Relaxed structures: Zn0.75Mg0.25Se/In0.3125Ga0.6875P on Ge(110)

Each layer is strained to the substrate's lattice, and an alloy is one quasirandom cell.

A superlattice of the two layers (Ga22In10Mg8P32Se32Zn24), relaxed in r2SCAN:
128
Lattice="7.9903 0 0 0 11.3 0 0 0 32.0026" pbc="T T T"
Zn 4.021 0.015 0.892
Zn 4.01 5.764 0.938
Zn 7.972 5.768 0.876
Zn 7.961 0.013 0.991
Se 5.989 4.263 1.013
Se 5.991 9.817 0.986
Se 1.997 9.869 0.978
Se 1.995 4.339 1.154
Se 3.993 1.388 2.926
Zn 6.005 2.769 2.988
Se 3.995 7.086 3.012
Se 7.982 7.051 2.976
Zn 1.977 8.468 2.991
Zn 6.007 8.463 3.038
Se 7.981 1.334 3.065
Zn 1.976 2.767 3.056
Se 1.946 9.846 5.006
Mg 4.002 0.008 5.053
Se 1.994 4.074 5.117
Se 5.986 4.051 5.066
Mg 4.003 5.594 5.073
Mg 7.973 5.59 5.06
Se 6.034 9.796 5.103
Zn 7.97 11.278 5.103
Se 7.983 1.345 7.148
Mg 1.989 8.469 7.135
Se 3.99 1.39 7.185
Zn 1.978 2.77 7.184
Zn 5.999 2.771 7.159
Se 4.043 7.003 7.18
Se 7.943 6.987 7.175
Zn 6.005 8.449 7.169
Se 1.985 4.197 9.182
Se 5.993 4.177 9.173
Zn 4.003 5.603 9.181
Zn 7.971 5.603 9.176
Se 1.996 9.92 9.2
Se 5.989 9.862 9.174
Zn 4.011 11.29 9.173
Zn 7.97 11.282 9.175
Se 3.998 1.395 11.15
Se 7.985 7.049 11.146
Se 3.988 7.07 11.149
Zn 1.979 8.47 11.149
Se 7.977 1.343 11.195
Zn 1.977 2.765 11.179
Zn 6.003 2.768 11.175
Zn 5.999 8.465 11.188
Se 1.993 4.098 13.231
Se 5.988 4.082 13.227
Mg 4.003 5.6 13.224
Mg 7.973 5.598 13.235
Se 1.946 9.81 13.187
Zn 7.964 11.247 13.217
Mg 4.009 11.277 13.249
Se 6.036 9.74 13.305
Se 7.983 1.455 15.174
Se 3.998 1.508 15.29
Mg 1.984 8.418 15.306
Zn 1.976 2.931 15.407
Zn 6.011 2.924 15.405
Se 4.059 6.948 15.392
Se 7.928 6.919 15.423
Zn 6.01 8.472 15.45
P 1.998 4.268 17.333
P 1.998 9.897 17.261
In 7.968 0.026 17.39
P 5.991 4.215 17.358
Ga 4.021 5.535 17.441
P 5.993 9.779 17.365
In 4.016 0.02 17.463
Ga 7.963 5.539 17.493
P 0.001 1.658 19.307
Ga 2.015 2.952 19.308
P 4.091 6.991 19.295
P 7.895 7.027 19.33
In 2.016 8.449 19.299
Ga 5.974 8.425 19.293
P 4.002 1.575 19.445
Ga 5.981 2.939 19.363
In 7.964 0.015 21.246
P 2.001 4.423 21.164
P 5.903 9.808 21.242
Ga 4.04 0.028 21.28
P 5.994 4.327 21.299
Ga 4.026 5.693 21.268
Ga 7.964 5.696 21.278
P 2.104 9.929 21.358
P 4.115 1.479 23.144
P 7.884 1.564 23.22
In 2.022 2.92 23.195
Ga 5.982 2.93 23.212
P 0.006 7.09 23.211
P 3.997 7.064 23.221
Ga 2.02 8.448 23.208
Ga 5.979 8.428 23.202
P 1.997 9.846 25.098
In 4.032 0.031 25.207
In 7.955 0.037 25.21
P 5.981 4.293 25.167
Ga 4.027 5.681 25.172
Ga 7.961 5.686 25.169
P 5.994 9.734 25.188
P 2.011 4.395 25.259
P 4.104 6.988 27.138
P 7.887 7.01 27.14
Ga 5.981 8.413 27.139
P 3.998 1.572 27.234
P 0.007 1.654 27.167
Ga 5.985 2.95 27.157
Ga 2.014 2.971 27.159
In 2.014 8.419 27.166
P 2.002 4.411 29.042
P 5.906 9.86 29.033
Ga 4.039 0.062 29.097
In 7.962 0.06 29.142
P 5.998 4.297 29.132
Ga 4.033 5.682 29.105
Ga 7.962 5.687 29.094
P 2.101 9.974 29.168
Ga 2.026 8.432 30.948
Ga 5.975 8.413 30.914
P 4.11 1.395 31.036
In 2.021 2.817 30.998
Ga 5.988 2.814 30.985
P 0.006 7.131 30.979
P 3.998 7.087 31.019
P 7.893 1.484 31.208
